Relaxed crystal structures

CsPdCl3 (P63/mmc), relaxed in r2SCAN+rVV10:
{"group": "P6_3/mmc", "cell": {"a": 7.151, "c": 6.088}, "sites": [["Cs", "2c", "1/3", "2/3", 0.25], ["Pd", "2a", 0, 0, 0], ["Cl", "6h", 0.8369, 0.6738, 0.25]]}

CsPdBr3 (P63/mmc), relaxed in r2SCAN+rVV10:
{"group": "P6_3/mmc", "cell": {"a": 7.477, "c": 6.326}, "sites": [["Cs", "2c", "1/3", "2/3", 0.25], ["Pd", "2a", 0, 0, 0], ["Br", "6h", 0.8347, 0.6694, 0.25]]}

NaPdBr3 (R-3), relaxed in r2SCAN+rVV10:
{"group": "R-3", "cell": {"a": 6.856, "c": 19.337}, "sites": [["Na", "6c", 0, 0, 0.3489], ["Pd", "6c", 0, 0, 0.1645], ["Br", "18f", 0.3283, 0.024, 0.2439]]}

CsPdBr3 (Pm-3m), relaxed in HSE06:
{"group": "Pm-3m", "cell": {"a": 5.273}, "sites": [["Cs", "1a", 0, 0, 0], ["Pd", "1b", 0.5, 0.5, 0.5], ["Br", "3c", 0, 0.5, 0.5]]}

LiNiI3 (P6322), relaxed in r2SCAN+rVV10:
{"group": "P6_322", "cell": {"a": 7.097, "c": 6.604}, "sites": [["Li", "2c", "1/3", "2/3", 0.25], ["Ni", "2b", 0, 0, 0.25], ["I", "6g", 0.3108, 0, 0]]}
